Relaxed structures from a DFT study of an O vacancy holding one H in amorphous In-Ga-Zn oxide (In:Ga:Zn = 2:1:1)

They can include metastable forms and reference structures, such as a clean host or a free molecule. Learned potentials proposed many of the starting structures, and made any amorphous part.

A periodic cell (Ga18HIn36O98Zn18, charge +1), relaxed in HSE06:
171
Lattice="13.0108 0 0 0 13.0108 0 0 0 13.0108" pbc="T T T"
In 12.216 0.557 0.108
O 7.324 3.325 0.218
O 5.757 10.461 0.237
Zn 8.054 5.13 0.302
Zn 5.229 6.338 0.301
O 8.955 6.892 0.258
O 11.681 6.841 0.452
Zn 4.353 3.173 0.737
O 12.834 4.074 0.747
In 1.291 10.712 0.721
Zn 10.449 11.064 0.655
O 5.361 1.287 0.966
Ga 7.178 1.647 0.964
Ga 0.192 5.848 1.114
O 6.453 7.611 1.15
Zn 2.309 7.834 1.255
O 3.176 9.755 1.261
Zn 11.061 3.385 1.431
O 4.589 4.934 1.4
O 0.529 8.838 1.424
O 9.607 4.735 1.501
Zn 1.041 2.692 1.552
O 12.272 11.212 1.784
In 3.452 0.357 1.93
O 2.949 2.384 1.913
O 12.877 1.085 1.957
In 10.245 6.78 2.093
Zn 5.911 10.613 2.118
O 1.624 6.285 2.222
O 8.253 1.716 2.438
O 9.643 11.76 2.381
O 1.856 11.886 2.484
O 10.352 8.872 2.594
Zn 12.214 9.43 2.712
Ga 0.063 12.509 2.791
In 8.682 3.701 3.013
O 12.059 5.957 2.978
O 4.666 12.009 3.048
Ga 5.055 4.937 3.148
In 7.022 7.735 3.119
O 7.529 9.881 3.128
Zn 9.383 0.422 3.172
O 6.643 4.029 3.292
Ga 9.349 10.228 3.349
In 3.178 10.301 3.346
O 10.716 3.013 3.369
O 0.996 3.384 3.432
O 5.098 9.345 3.436
O 8.66 6.496 3.562
O 5.363 6.649 3.819
In 0.773 7.016 3.938
O 2.585 8.265 4.022
Ga 2.586 2.809 4.074
In 12.293 4.18 4.149
O 2.997 0.935 4.226
O 3.962 4.051 4.339
O 12.983 8.866 4.458
O 12.824 12.488 4.562
Ga 4.141 7.7 4.734
Ga 6.247 9.922 4.815
In 4.872 0.114 4.907
Zn 6.654 3.213 4.997
O 8.745 3.958 5.145
O 9.798 10.611 5.146
O 9.639 0.574 5.171
O 6.553 1.302 5.183
Zn 1.69 12.732 5.169
Ga 8.873 5.892 5.321
O 2.461 10.859 5.313
O 7.421 8.633 5.447
O 6.322 11.605 5.47
O 0.259 5.73 5.609
Ga 1.018 9.635 5.744
In 11.318 11.936 5.815
In 10.109 2.518 5.885
O 4.894 9.049 5.906
O 2.234 3.059 6.041
O 11.99 3.218 5.987
O 10.402 6.528 6.061
In 7.831 12.922 6.081
O 4.068 6.564 6.28
O 7.453 6.073 6.42
In 3.807 4.465 6.489
O 5.784 3.685 6.642
In 8.706 9.617 6.743
O 12.679 10.496 6.782
O 4.23 0.522 6.891
Ga 12.048 6.473 6.866
O 1.24 0.048 6.989
In 0.586 3.991 7.134
In 6.018 7.476 7.066
H 10.136 7.65 7.066
O 2.017 8.784 7.058
In 3.766 10.083 7.308
O 8.662 11.56 7.522
O 11.248 0.071 7.593
In 2.481 1.5 7.616
In 5.474 1.927 7.76
O 9.218 2.848 7.795
O 10.015 8.373 7.776
O 7.147 0.709 7.967
In 7.218 4.689 7.968
O 2.298 5.214 7.954
In 2.934 7.185 8.091
O 12.075 5.104 8.223
O 7.358 8.665 8.257
In 0.684 11.594 8.278
O 3.784 2.948 8.453
O 4.591 8.47 8.518
In 12.265 8.586 8.5
O 0.952 2.537 8.597
O 5.775 6.006 8.617
O 5.389 10.977 8.655
Ga 10.02 12.252 8.666
Zn 12.42 1.338 8.862
O 2.671 10.944 8.88
O 8.831 5.468 9.046
Zn 8.68 7.363 8.997
Ga 8.23 1.892 9.067
Zn 7.073 12.078 9.056
O 6.619 3.004 9.207
In 10.303 4.031 9.311
Ga 6.133 9.378 9.507
O 10.751 10.827 9.51
O 0.305 9.996 9.612
O 9.009 0.304 9.774
In 2.727 4.081 9.794
Ga 4.193 11.729 9.931
O 0.162 12.828 9.861
Zn 12.763 5.833 9.98
O 2.147 7.777 9.958
O 3.337 0.386 10.093
O 11.346 2.366 10.071
Ga 2.085 9.625 10.279
O 7.591 10.625 10.271
Zn 5.522 6.523 10.425
O 11.999 7.549 10.495
O 8.64 2.848 10.672
O 0.986 4.572 10.723
O 3.748 5.622 10.76
O 9.022 7.982 10.813
O 5.759 12.573 10.82
In 9.585 9.972 10.947
O 11.14 4.935 11.034
Zn 12.204 11.28 10.979
O 6.03 8.357 11.056
O 3.78 10.284 11.071
In 1.671 0.304 11.311
In 6.615 3.593 11.271
Ga 2.597 6.813 11.511
In 12.494 3.375 11.645
In 9.585 1.246 11.654
O 4.642 2.935 11.745
In 10.393 6.688 11.741
In 4.646 0.896 11.918
O 6.571 5.605 11.897
O 1.493 9.489 12.012
In 7.128 11.605 12.145
O 11.309 9.858 12.212
O 10.671 12.512 12.207
O 0.74 1.849 12.288
In 12.803 8.371 12.385
O 0.449 12.022 12.387
In 7.547 8.3 12.543
O 1.172 6.689 12.629
O 7.854 0.467 12.702
O 3.8 7.663 12.747
Ga 4.241 9.52 12.695
O 8.571 10.191 12.805
O 10.942 2.25 12.893
O 3.114 12.935 12.91

A periodic cell (Ga18HIn36O98Zn18, charge +1), relaxed in r2SCAN:
171
Lattice="13.0108 0 0 0 13.0108 0 0 0 13.0108" pbc="T T T"
In 12.219 0.55 0.15
O 7.26 3.346 0.215
O 5.791 10.434 0.191
Zn 8.053 5.12 0.299
Zn 5.219 6.351 0.332
O 8.916 6.891 0.292
O 11.662 6.839 0.437
Zn 10.431 11.069 0.619
Zn 4.253 3.197 0.718
In 1.33 10.695 0.668
O 12.822 4.083 0.784
O 5.3 1.351 0.904
Ga 7.135 1.665 0.956
Ga 0.176 5.864 1.162
O 6.408 7.641 1.167
Zn 2.329 7.816 1.229
O 3.213 9.719 1.21
O 4.507 4.954 1.381
O 0.544 8.835 1.388
Zn 11.087 3.369 1.531
O 9.611 4.709 1.483
Zn 0.975 2.742 1.67
O 12.254 11.213 1.733
In 3.4 0.379 1.904
O 2.879 2.406 1.894
O 12.876 1.078 2.017
In 10.24 6.765 2.097
Zn 5.905 10.596 2.074
O 1.662 6.288 2.218
O 9.639 11.776 2.35
O 1.86 11.852 2.448
O 8.19 1.71 2.453
O 10.33 8.868 2.56
Zn 12.195 9.417 2.632
Ga 0.067 12.462 2.787
O 12.095 6.008 2.948
In 8.625 3.712 2.997
O 4.657 12.024 2.999
Zn 9.357 0.424 3.14
Ga 4.976 4.928 3.137
In 7.006 7.718 3.14
O 7.535 9.881 3.102
O 6.553 3.989 3.232
Ga 9.35 10.238 3.317
In 3.19 10.278 3.316
O 5.119 9.355 3.402
O 10.67 3.081 3.469
O 0.892 3.442 3.529
O 8.634 6.435 3.571
O 5.341 6.621 3.854
In 0.823 7.015 3.966
O 2.61 8.258 4.019
O 2.941 0.941 4.196
Ga 2.473 2.817 4.158
O 3.876 4.062 4.341
In 12.187 4.337 4.336
O 12.957 8.887 4.374
O 12.863 12.343 4.564
Ga 4.111 7.647 4.806
Ga 6.268 9.93 4.779
In 4.817 0.079 4.888
Zn 6.61 3.218 4.964
O 9.639 0.576 5.137
O 8.585 3.858 5.148
O 9.78 10.617 5.112
Zn 1.685 12.787 5.199
O 6.451 1.329 5.306
Ga 8.922 5.772 5.304
O 2.446 10.878 5.304
O 7.425 8.621 5.434
O 6.317 11.612 5.428
Ga 0.893 9.79 5.624
O 0.372 5.748 5.673
O 10.696 5.767 5.664
In 11.253 12.011 5.792
In 10.114 2.557 5.876
O 4.888 9.06 5.878
O 2.227 2.974 6.106
O 12.06 3.08 6.074
In 7.835 12.904 6.054
O 4.164 6.545 6.362
In 3.773 4.427 6.487
O 5.796 3.761 6.625
O 7.675 6.141 6.557
In 8.829 9.548 6.747
Ga 11.97 6.457 6.837
O 12.584 10.51 6.756
O 4.204 0.417 6.894
O 1.953 8.768 6.857
O 1.174 0.071 7.002
In 6.128 7.527 6.993
In 0.616 3.966 7.21
In 3.775 10.065 7.291
H 1.424 8.297 7.516
O 8.687 11.55 7.497
O 11.223 0.138 7.593
In 5.511 1.897 7.613
In 2.511 1.393 7.766
O 9.18 2.909 7.804
O 7.181 0.708 7.948
O 10.062 8.396 7.884
In 7.234 4.683 7.993
O 2.371 5.115 8.024
O 12.076 5.107 8.258
O 7.393 8.672 8.259
In 0.614 11.578 8.262
O 3.853 2.868 8.46
In 3.528 6.778 8.547
O 4.659 8.53 8.524
In 12.048 8.606 8.511
O 5.734 6.058 8.629
O 5.401 11.005 8.623
O 1.005 2.521 8.738
Ga 10.008 12.279 8.658
O 2.643 10.918 8.818
Zn 12.4 1.357 8.864
Zn 8.794 7.359 8.936
Zn 7.083 12.085 9.012
Ga 8.219 1.904 9.075
O 6.59 2.991 9.19
O 8.774 5.469 9.201
In 10.306 4.041 9.33
Ga 6.175 9.405 9.497
O 10.774 10.867 9.503
O 0.287 9.95 9.558
O 8.993 0.313 9.786
O 0.118 12.82 9.849
In 2.761 3.895 9.894
O 2.167 7.757 9.885
Ga 4.185 11.732 9.885
O 3.279 0.384 9.994
Zn 12.806 5.834 9.993
O 11.323 2.344 10.117
Ga 2.07 9.599 10.226
O 7.588 10.653 10.251
Zn 5.716 6.562 10.492
O 11.968 7.529 10.477
O 3.767 5.713 10.552
O 8.619 2.867 10.687
O 1.048 4.601 10.787
O 8.965 7.976 10.833
O 5.728 12.607 10.791
In 9.575 9.956 10.896
O 3.768 10.289 11.026
Zn 12.169 11.308 10.985
O 11.166 4.929 11.053
O 6.024 8.415 11.088
In 1.635 0.3 11.277
In 6.576 3.579 11.25
Ga 2.561 6.788 11.477
In 9.62 1.281 11.65
O 4.481 3.006 11.658
In 12.504 3.392 11.695
In 10.35 6.672 11.737
In 4.597 0.937 11.868
O 6.547 5.586 11.933
O 1.494 9.459 11.96
In 7.131 11.655 12.119
O 11.296 9.856 12.183
O 10.677 12.523 12.193
O 0.734 1.84 12.29
In 12.785 8.361 12.361
O 0.437 12.01 12.371
O 1.169 6.681 12.63
In 7.553 8.372 12.602
Ga 4.278 9.482 12.622
O 7.843 0.512 12.693
O 3.803 7.625 12.689
O 8.597 10.252 12.794
O 3.095 12.92 12.862
O 10.942 2.256 12.969

A periodic cell (Ga18HIn36O98Zn18, charge +1), relaxed in HSE06:
171
Lattice="13.0108 0 0 0 13.0108 0 0 0 13.0108" pbc="T T T"
In 12.213 0.579 0.103
O 7.3 3.306 0.241
O 5.771 10.437 0.227
Zn 8.056 5.098 0.309
Zn 5.224 6.348 0.331
O 8.933 6.866 0.277
O 11.663 6.845 0.433
Zn 10.439 11.075 0.632
In 1.304 10.703 0.677
Zn 4.293 3.171 0.753
O 12.81 4.085 0.754
O 5.306 1.303 0.976
Ga 7.13 1.632 0.986
Ga 0.164 5.861 1.144
O 6.434 7.627 1.156
Zn 2.301 7.818 1.21
O 3.185 9.717 1.222
O 4.548 4.942 1.389
O 0.53 8.841 1.374
Zn 11.066 3.378 1.495
O 9.592 4.716 1.522
Zn 0.962 2.744 1.656
O 12.247 11.2 1.748
In 3.392 0.373 1.942
O 2.877 2.409 1.937
O 12.869 1.077 1.963
In 10.232 6.763 2.101
Zn 5.894 10.609 2.11
O 1.639 6.289 2.202
O 9.628 11.751 2.374
O 1.837 11.857 2.45
O 8.196 1.682 2.468
O 10.327 8.854 2.575
Zn 12.192 9.405 2.642
Ga 0.044 12.478 2.765
O 12.085 6.001 2.932
In 8.629 3.667 3.002
O 4.637 12.014 3.031
Ga 5.019 4.949 3.136
In 7.004 7.733 3.125
O 7.529 9.869 3.133
Zn 9.344 0.393 3.178
O 6.581 4.007 3.274
Ga 9.35 10.219 3.343
In 3.176 10.277 3.317
O 10.674 3.067 3.44
O 5.109 9.355 3.436
O 0.886 3.445 3.512
O 8.628 6.487 3.574
O 5.354 6.647 3.844
In 0.825 7.005 3.948
O 2.61 8.245 4.017
Ga 2.497 2.827 4.073
O 2.955 0.947 4.204
O 3.875 4.094 4.299
In 12.173 4.329 4.288
O 12.965 8.858 4.379
O 12.813 12.436 4.537
Ga 4.133 7.686 4.794
Ga 6.267 9.943 4.807
In 4.839 0.105 4.891
Zn 6.629 3.212 5.002
O 8.611 3.86 5.142
O 9.805 10.606 5.13
O 9.623 0.574 5.169
Zn 1.665 12.756 5.154
O 6.491 1.319 5.259
Ga 8.905 5.784 5.288
O 2.407 10.867 5.25
O 6.321 11.63 5.431
O 7.426 8.659 5.486
O 0.351 5.752 5.642
O 10.673 5.824 5.648
Ga 0.906 9.762 5.623
In 11.267 12.004 5.797
In 10.111 2.546 5.869
O 4.883 9.087 5.902
O 12.034 3.116 6.033
O 2.238 3.032 6.05
In 7.816 12.922 6.091
O 4.189 6.575 6.347
In 3.776 4.484 6.4
O 7.612 6.109 6.508
O 5.745 3.739 6.644
O 12.622 10.535 6.736
Ga 11.958 6.481 6.805
In 8.837 9.572 6.77
O 4.214 0.491 6.869
O 1.974 8.779 6.87
O 1.212 0.049 6.979
In 6.141 7.544 6.998
In 0.594 4.01 7.13
In 3.798 10.03 7.355
H 1.452 8.31 7.529
O 8.679 11.566 7.51
O 11.236 0.111 7.593
In 2.479 1.473 7.611
In 5.476 1.921 7.7
O 9.204 2.876 7.797
O 10.073 8.451 7.914
O 7.145 0.722 7.975
In 7.203 4.701 7.989
O 2.393 5.136 7.957
O 12.07 5.125 8.217
O 7.407 8.657 8.273
In 0.647 11.584 8.255
O 3.8 2.803 8.546
O 4.686 8.51 8.541
In 12.067 8.595 8.504
O 0.982 2.564 8.63
O 5.729 6.067 8.632
In 3.556 6.767 8.552
O 5.409 10.988 8.668
Ga 10.01 12.285 8.664
O 2.658 10.904 8.837
Zn 12.417 1.359 8.863
Zn 8.825 7.364 8.941
Ga 8.224 1.913 9.071
O 8.791 5.461 9.121
Zn 7.085 12.098 9.06
O 6.605 3.029 9.19
In 10.318 4.051 9.278
Ga 6.212 9.392 9.517
O 0.293 9.949 9.529
O 10.766 10.896 9.54
O 8.99 0.321 9.782
In 2.644 3.924 9.79
O 0.158 12.825 9.835
O 2.195 7.761 9.88
Ga 4.204 11.705 9.94
Zn 12.767 5.842 9.961
O 3.322 0.332 10.108
O 11.332 2.382 10.069
Ga 2.066 9.594 10.231
O 7.606 10.641 10.271
O 3.729 5.679 10.533
Zn 5.723 6.531 10.503
O 11.975 7.541 10.481
O 8.597 2.833 10.701
O 0.995 4.599 10.754
O 8.999 7.969 10.837
O 5.751 12.571 10.847
In 9.587 9.948 10.907
O 11.134 4.938 11.021
Zn 12.187 11.299 10.975
O 6.067 8.382 11.088
O 3.769 10.258 11.052
In 1.648 0.289 11.297
In 6.588 3.534 11.286
Ga 2.57 6.791 11.468
In 9.565 1.256 11.679
In 12.465 3.395 11.664
In 10.37 6.674 11.743
O 4.589 2.934 11.751
In 4.606 0.884 11.925
O 6.548 5.545 11.935
O 1.467 9.486 11.956
O 0.709 1.847 12.231
O 11.301 9.86 12.183
In 7.134 11.611 12.15
O 10.661 12.537 12.218
In 12.784 8.366 12.359
O 0.427 12.021 12.376
O 1.173 6.69 12.615
In 7.579 8.337 12.594
O 7.832 0.467 12.73
O 3.807 7.624 12.684
Ga 4.265 9.485 12.658
O 8.593 10.213 12.797
O 10.922 2.268 12.926
O 3.074 12.934 12.924

A periodic cell (Ga18HIn36O98Zn18, charge +1), relaxed in r2SCAN:
171
Lattice="13.0108 0 0 0 13.0108 0 0 0 13.0108" pbc="T T T"
In 12.228 0.617 0.173
O 7.301 3.325 0.175
Zn 8.04 5.136 0.248
Zn 5.188 6.319 0.244
O 8.935 6.907 0.207
O 5.706 10.48 0.226
O 11.661 6.84 0.433
Zn 4.268 3.193 0.699
Zn 10.505 11.11 0.661
O 12.829 4.098 0.805
In 1.266 10.708 0.772
O 5.317 1.326 0.905
Ga 7.147 1.633 0.907
O 6.395 7.589 1.112
Ga 0.176 5.879 1.201
O 4.444 4.969 1.346
Zn 2.31 7.82 1.282
O 3.152 9.735 1.301
Zn 11.066 3.406 1.495
O 9.582 4.733 1.462
O 0.499 8.833 1.476
Zn 1.004 2.769 1.691
O 12.251 11.224 1.849
In 3.415 0.39 1.916
O 2.898 2.408 1.894
O 12.864 1.123 2.052
In 10.21 6.787 2.065
Zn 5.873 10.636 2.104
O 1.641 6.309 2.304
O 9.577 11.82 2.253
O 8.189 1.654 2.408
O 1.849 11.9 2.505
O 10.328 8.88 2.59
Zn 12.191 9.431 2.768
In 8.567 3.653 2.904
Ga 0.067 12.522 2.851
O 12.059 6.012 2.955
O 4.633 12.021 3.031
O 6.496 3.966 3.139
Ga 4.929 4.933 3.098
In 6.947 7.747 3.076
O 7.494 9.9 3.071
Zn 9.401 0.434 3.177
Ga 9.306 10.285 3.231
O 10.635 3.053 3.421
O 5.092 9.338 3.423
In 3.166 10.311 3.382
O 8.566 6.459 3.489
O 0.927 3.484 3.553
O 5.316 6.62 3.819
In 0.75 7.029 4.024
O 2.553 8.308 4.131
O 2.928 0.955 4.242
Ga 2.492 2.834 4.218
In 12.161 4.295 4.285
O 3.91 4.055 4.371
O 12.946 8.896 4.524
O 12.856 12.413 4.626
Ga 4.122 7.675 4.777
Ga 6.268 9.914 4.797
In 4.778 0.055 4.936
Zn 6.492 3.169 4.866
O 8.454 3.781 5.047
O 9.706 10.766 4.995
O 9.634 0.619 5.147
Ga 8.758 5.684 5.162
O 6.411 1.3 5.276
Zn 1.682 12.786 5.26
O 7.463 8.625 5.412
O 2.49 10.894 5.389
O 10.524 5.452 5.532
O 6.291 11.596 5.451
In 10.078 2.62 5.812
O 0.174 5.846 5.771
Ga 1.059 9.608 5.793
In 11.295 11.892 5.827
O 4.941 9.019 5.9
O 12.056 3.074 6.05
In 7.832 12.914 6.015
O 2.246 3.023 6.143
O 4.104 6.551 6.316
O 7.699 6.14 6.533
O 5.824 3.737 6.591
In 3.821 4.453 6.57
In 8.839 9.569 6.652
Ga 11.596 6.143 6.828
O 12.709 10.425 6.874
O 4.197 0.429 6.955
O 1.179 0.139 7.053
In 6.105 7.454 7.056
O 2.056 8.739 7.091
In 0.614 3.962 7.2
H 10.434 9.742 7.324
In 3.808 10.07 7.294
O 8.594 11.565 7.498
In 5.517 1.913 7.618
O 11.288 12.984 7.636
O 10.789 7.515 7.748
O 9.185 2.891 7.774
O 7.173 0.708 7.929
In 2.535 1.427 7.85
In 7.296 4.632 7.955
O 2.309 5.202 8.021
In 3.002 7.164 8.151
O 7.565 8.609 8.221
O 12.066 5.032 8.278
In 0.712 11.62 8.3
O 3.864 2.965 8.449
O 4.706 8.448 8.511
O 5.807 5.948 8.572
O 5.427 10.949 8.628
Ga 9.975 12.191 8.626
In 11.849 9.007 8.727
O 0.999 2.55 8.756
Zn 8.952 7.275 8.825
Zn 12.428 1.333 8.872
O 2.69 10.929 8.862
Ga 8.229 1.865 9.046
Zn 7.079 12.063 8.969
O 6.61 2.959 9.188
O 8.84 5.415 9.155
In 10.303 3.968 9.379
Ga 6.265 9.355 9.447
O 10.742 10.77 9.541
O 0.313 10.071 9.697
O 9.039 0.284 9.76
In 2.79 4.043 9.869
Ga 4.201 11.722 9.889
O 0.149 12.836 9.905
O 3.286 0.398 9.997
Zn 12.791 5.881 9.967
O 2.154 7.789 9.983
O 11.365 2.315 10.141
O 7.607 10.647 10.247
Ga 2.085 9.629 10.307
Zn 5.562 6.535 10.363
O 12.042 7.611 10.47
O 8.656 2.845 10.648
O 3.792 5.667 10.746
O 9.106 7.993 10.678
O 1.042 4.671 10.773
O 5.728 12.59 10.767
O 11.2 4.947 11.043
O 6.073 8.348 10.993
In 9.545 9.989 11.029
O 3.759 10.313 11.073
Zn 12.2 11.363 11.06
In 6.587 3.603 11.218
In 1.664 0.319 11.33
Ga 2.582 6.791 11.524
In 9.633 1.261 11.628
O 4.538 2.989 11.671
In 12.552 3.424 11.687
In 10.392 6.695 11.697
In 4.628 0.933 11.863
O 6.563 5.613 11.879
O 1.498 9.502 12.053
In 7.08 11.618 12.124
O 11.307 9.885 12.249
O 10.715 12.524 12.189
O 0.762 1.878 12.324
In 12.804 8.373 12.419
In 7.504 8.284 12.52
O 0.446 12.061 12.464
O 7.839 0.481 12.631
O 1.195 6.709 12.708
O 3.793 7.683 12.734
Ga 4.182 9.542 12.707
O 8.503 10.181 12.838
O 10.935 2.279 12.947
O 3.125 12.926 12.873

A periodic cell (Ga18HIn36O98Zn18, charge +1), relaxed in HSE06:
171
Lattice="13.0108 0 0 0 13.0108 0 0 0 13.0108" pbc="T T T"
In 12.234 0.636 0.14
O 7.341 3.285 0.194
Zn 5.186 6.302 0.249
O 8.942 6.878 0.2
Zn 8.039 5.113 0.265
O 5.701 10.492 0.262
O 11.661 6.854 0.433
Zn 4.302 3.16 0.74
Zn 10.525 11.118 0.671
O 12.816 4.106 0.775
In 1.268 10.717 0.772
Ga 7.148 1.6 0.926
O 5.324 1.288 0.968
O 6.401 7.585 1.087
Ga 0.166 5.881 1.187
Zn 2.289 7.826 1.262
O 3.144 9.733 1.311
O 4.484 4.944 1.364
Zn 11.045 3.415 1.461
O 9.562 4.738 1.503
O 0.498 8.845 1.458
Zn 0.979 2.776 1.688
O 12.252 11.214 1.847
In 3.399 0.388 1.963
O 12.871 1.107 2.016
O 2.888 2.415 1.964
In 10.198 6.785 2.074
Zn 5.876 10.664 2.139
O 1.618 6.32 2.291
O 9.569 11.783 2.269
O 8.193 1.628 2.416
O 1.836 11.889 2.52
O 10.338 8.864 2.591
Zn 12.2 9.421 2.769
Ga 0.05 12.519 2.836
In 8.577 3.605 2.916
O 12.051 6.017 2.936
In 6.92 7.764 3.044
Ga 4.968 4.942 3.111
O 7.498 9.885 3.105
O 4.615 12.02 3.062
Zn 9.365 0.385 3.208
O 6.533 3.99 3.192
Ga 9.317 10.254 3.251
O 10.643 3.043 3.39
O 5.101 9.344 3.444
In 3.173 10.303 3.384
O 0.899 3.504 3.539
O 8.543 6.519 3.479
O 5.311 6.645 3.802
In 0.746 7.023 4.011
Ga 2.502 2.852 4.12
O 2.556 8.3 4.142
In 12.119 4.308 4.249
O 2.929 0.961 4.255
O 3.907 4.077 4.347
O 12.971 8.886 4.526
O 12.822 12.426 4.607
Ga 4.131 7.688 4.785
Ga 6.278 9.92 4.824
In 4.79 0.082 4.941
Zn 6.528 3.16 4.911
O 8.496 3.786 5.049
O 9.76 10.727 5.003
Ga 8.734 5.704 5.132
O 9.58 0.615 5.163
O 6.441 1.281 5.212
Zn 1.669 12.734 5.212
O 2.494 10.876 5.366
O 10.508 5.575 5.469
O 7.477 8.667 5.481
O 6.276 11.605 5.465
In 10.067 2.575 5.813
O 0.154 5.873 5.756
Ga 1.105 9.58 5.788
O 4.944 9.025 5.912
In 11.348 11.804 5.856
O 12.003 3.142 6.02
O 2.219 3.092 6.074
In 7.796 12.931 6.054
O 4.127 6.557 6.311
In 3.815 4.478 6.509
O 7.607 6.094 6.465
O 5.782 3.697 6.617
In 8.861 9.596 6.685
Ga 11.561 6.199 6.795
O 4.183 0.508 6.931
O 12.774 10.41 6.887
O 1.197 0.103 7.018
In 0.572 4.042 7.129
In 6.13 7.479 7.059
O 2.107 8.739 7.093
H 10.465 9.849 7.329
In 3.842 10.059 7.33
O 8.569 11.579 7.515
In 2.466 1.54 7.632
O 11.29 12.942 7.621
In 5.466 1.931 7.726
O 10.794 7.585 7.737
O 9.209 2.841 7.773
In 7.248 4.649 7.948
O 7.126 0.721 7.959
O 2.304 5.237 7.963
In 3.04 7.172 8.145
O 12.029 5.08 8.235
O 7.596 8.6 8.241
In 0.77 11.624 8.31
O 3.792 2.961 8.462
O 4.735 8.451 8.512
O 0.953 2.592 8.628
O 5.802 5.978 8.569
Ga 9.975 12.182 8.623
In 11.864 9.033 8.743
O 5.439 10.942 8.667
Zn 8.976 7.273 8.847
Zn 12.438 1.336 8.867
O 2.718 10.916 8.882
Ga 8.227 1.865 9.041
Zn 7.086 12.07 9.017
O 8.85 5.399 9.057
O 6.615 2.992 9.201
In 10.293 3.962 9.347
Ga 6.297 9.344 9.464
O 10.74 10.769 9.559
O 0.333 10.08 9.694
O 9.039 0.28 9.752
In 2.697 4.088 9.784
Zn 12.739 5.888 9.938
Ga 4.224 11.701 9.942
O 0.183 12.846 9.892
O 2.192 7.795 9.976
O 3.337 0.352 10.117
O 11.368 2.34 10.108
Ga 2.1 9.625 10.32
O 7.628 10.628 10.268
Zn 5.553 6.498 10.378
O 12.042 7.628 10.473
O 8.646 2.818 10.65
O 0.981 4.657 10.725
O 3.753 5.631 10.737
O 9.131 7.978 10.695
O 5.759 12.558 10.824
O 11.161 4.951 11.017
O 6.101 8.317 10.991
In 9.557 9.971 11.04
O 3.769 10.29 11.105
Zn 12.211 11.37 11.056
In 1.679 0.317 11.347
In 6.596 3.558 11.255
Ga 2.589 6.798 11.52
In 9.602 1.241 11.64
In 12.518 3.424 11.662
In 10.412 6.696 11.716
O 4.624 2.917 11.752
In 4.632 0.875 11.923
O 6.556 5.57 11.883
O 1.49 9.51 12.055
O 11.313 9.89 12.245
In 7.096 11.579 12.152
O 10.721 12.537 12.198
O 0.743 1.886 12.279
In 12.807 8.383 12.418
In 7.525 8.246 12.505
O 0.45 12.067 12.464
O 7.847 0.441 12.663
O 1.19 6.71 12.687
O 3.795 7.676 12.735
Ga 4.195 9.535 12.739
O 8.5 10.134 12.832
O 10.926 2.28 12.914
O 3.098 12.946 12.945
